Relaxed surfaces of NiGe2 (Fm-3m)

Miller indices refer to the conventional cell with roughly a = 5.7 Å. A slab's termination, or an adsorbate's site, needn't be the most stable one. Unless it was free, the lattice is the bulk crystal's, which may come from another functional.

A (111) slab with H added as an adsorbate (Ge18HNi9), relaxed in r2SCAN with the first 15 atoms held:
28
Lattice="0 6.9588 0 -6.0265 3.4794 0 0 0 22.1811" pbc="T T F"
Ge -2.009 1.16 5.809
Ge -4.018 4.639 5.809
Ge 0 4.639 5.809
Ni 0 0 6.634
Ni -2.009 3.479 6.634
Ni -4.018 6.959 6.634
Ge -4.018 2.32 7.346
Ge 0 2.32 7.346
Ge -2.009 5.799 7.346
Ge 0 0 9.037
Ge -2.009 3.479 9.037
Ge -4.018 6.959 9.037
Ni -4.018 2.32 9.841
Ni 0 2.32 9.841
Ni -2.009 5.799 9.841
Ge -4.018 4.643 10.67
Ge -6.024 8.117 10.67
Ge -2.012 8.117 10.67
Ge -4.018 2.34 12.364
Ge -0.018 2.309 12.364
Ge -1.991 5.789 12.364
Ni -4.018 4.643 13.039
Ni -6.023 8.117 13.039
Ni -2.012 8.117 13.039
Ge 0 0 13.926
Ge -2.009 3.479 13.926
Ge -4.018 6.959 13.878
H -4.018 6.959 15.425

A (111) slab with H added as an adsorbate (Ge18HNi9), relaxed in r2SCAN with the first 15 atoms held:
28
Lattice="0 6.9588 0 -6.0265 3.4794 0 0 0 22.1811" pbc="T T F"
Ge -2.009 1.16 5.809
Ge -4.018 4.639 5.809
Ge 0 4.639 5.809
Ni 0 0 6.634
Ni -2.009 3.479 6.634
Ni -4.018 6.959 6.634
Ge -4.018 2.32 7.346
Ge 0 2.32 7.346
Ge -2.009 5.799 7.346
Ge 0 0 9.037
Ge -2.009 3.479 9.037
Ge -4.018 6.959 9.037
Ni -4.018 2.32 9.841
Ni 0 2.32 9.841
Ni -2.009 5.799 9.841
Ge -2.009 1.164 10.714
Ge -4.02 4.632 10.677
Ge -6.024 8.112 10.677
Ge 0 2.303 12.348
Ge -2.009 5.862 12.323
Ge -4.018 9.262 12.348
Ni -3.996 4.61 13.045
Ni -0.022 4.61 13.045
Ni -2.009 1.187 13.147
Ge -4.045 6.913 13.943
Ge -5.999 10.393 13.943
Ge -2.009 3.594 14.018
H -2.009 1.876 14.563

A (111) slab with CO added as an adsorbate (CGe18Ni9O), relaxed in r2SCAN with the first 15 atoms held:
29
Lattice="0 6.9588 0 -6.0265 3.4794 0 0 0 22.1811" pbc="T T F"
Ge -2.009 1.16 5.809
Ge -4.018 4.639 5.809
Ge 0 4.639 5.809
Ni 0 0 6.634
Ni -2.009 3.479 6.634
Ni -4.018 6.959 6.634
Ge -4.018 2.32 7.346
Ge 0 2.32 7.346
Ge -2.009 5.799 7.346
Ge 0 0 9.037
Ge -2.009 3.479 9.037
Ge -4.018 6.959 9.037
Ni -4.018 2.32 9.841
Ni 0 2.32 9.841
Ni -2.009 5.799 9.841
Ge -2.009 1.16 10.647
Ge 0 4.639 10.646
Ge -4.018 4.639 10.777
Ge -4.017 2.377 12.333
Ge -5.977 5.771 12.333
Ge -2.058 5.771 12.333
Ni -2.008 1.16 12.994
Ni 0 4.64 12.994
Ni -4.017 4.639 13.339
Ge -1.84 3.382 13.964
Ge -0.169 6.862 13.965
Ge -4.018 7.154 13.964
C -4.017 4.64 15.115
O -4.017 4.64 16.266

A (111) slab with CO added as an adsorbate (CGe18Ni9O), relaxed in r2SCAN with the first 15 atoms held:
29
Lattice="0 6.9588 0 -6.0265 3.4794 0 0 0 22.1811" pbc="T T F"
Ge -2.009 1.16 5.809
Ge -4.018 4.639 5.809
Ge 0 4.639 5.809
Ni 0 0 6.634
Ni -2.009 3.479 6.634
Ni -4.018 6.959 6.634
Ge -4.018 2.32 7.346
Ge 0 2.32 7.346
Ge -2.009 5.799 7.346
Ge 0 0 9.037
Ge -2.009 3.479 9.037
Ge -4.018 6.959 9.037
Ni -4.018 2.32 9.841
Ni 0 2.32 9.841
Ni -2.009 5.799 9.841
Ge -2.009 1.16 10.678
Ge -4.018 4.639 10.679
Ge 0 4.639 10.679
Ge -4.017 2.319 12.343
Ge 0 2.32 12.346
Ge -2.009 5.798 12.345
Ni -2.008 1.16 13.063
Ni -4.018 4.639 13.066
Ni 0.001 4.638 13.065
Ge -2.009 3.479 13.898
Ge -4.015 6.959 13.898
Ge -6.026 10.436 13.897
C -0.404 1.505 17.11
O -5.85 5.945 17.213
